Crystal record: Nb3TiSi2Sn2 (P-6m2)

Nb3TiSi2Sn2 was modelled from Nb3TiC2Sn2 (P3m1; itself a constructed crystal) by replacing C by Si, then rearranging the Ti and Nb atoms into a pattern of space group P-6m2.

How was it computed?
Structure relaxed by r2SCAN in our DFT code. Also run on that structure: the hybrid HSE06 (our DFT code). Relaxed separately: PBEsol (our DFT code).

Computing times, on virtual CPUs of a shared Intel Xeon server
Method | k-points | One run
r2SCAN (our DFT code) | 9×9×1 | 94 s on 1 CPU
r2SCAN (GPAW) | 9×9×1 | not given
PBEsol (our DFT code) | 9×9×1 | 63 s on 1 CPU
OFR2 (VASP) | 9×9×1 | not given
SCAN (VASP) | 9×9×1 | not given
HSE06 (our DFT code) | 9×9×1 | 2 min on 6 CPUs
M06-SX (VASP) | 8×8×1 | not given
One run is the wall time to compute the 16-atom cell from scratch, at fixed geometry with those k-points, plus any analysis of its bands, orbitals and charges, which differs between methods. M06-SX (VASP) takes its exact exchange from every second k-point along each axis.

HSE06 tends to make a metal's bands too wide and its moments too large, so a GGA is often nearer to measurement. The density of states is a broadened average over interpolated bands, and can be 20% or more from the value at the Fermi level itself. The k-mesh alone can make changes of about 3% in the density of states, so its trend here is hardly resolved.

Where are the atoms?
Hexagonal, P-6m2 (No. 187), with a = 3.630 Å, c = 26.708 Å
Si 2h (1/3, 2/3, 0.1251), 2h (1/3, 2/3, 0.3732)
Ti 2i (2/3, 1/3, 0.3231)
Nb 2i (2/3, 1/3, 0.1761), 2g (0, 0, 0.0740), 2g (0, 0, 0.4258)
Sn 1e (2/3, 1/3, 0), 1f (2/3, 1/3, 1/2), 2g (0, 0, 0.2502)

What does the calculation predict?
Formation energy (eV/atom): r2SCAN gives −0.285, PBEsol gives −0.309
Volume per atom (Å³): r2SCAN gives 19.05, PBEsol gives 18.57
Bulk modulus (GPa): PBEsol gives 132
Density of states within 0.4 eV of E_F (states/eV per atom): r2SCAN gives 0.50, HSE06 gives 0.42, PBEsol gives 0.52
Shear modulus (GPa): PBEsol gives 55
Debye temperature from elasticity (K): PBEsol gives 355

It has no band gap in r2SCAN, and the states at the Fermi level are mainly Nb d and Ti d. It has none in HSE06 or M06-SX either.

What is known of its stability?
At 0 K, PBEsol finds no imaginary vibration at the zone centre.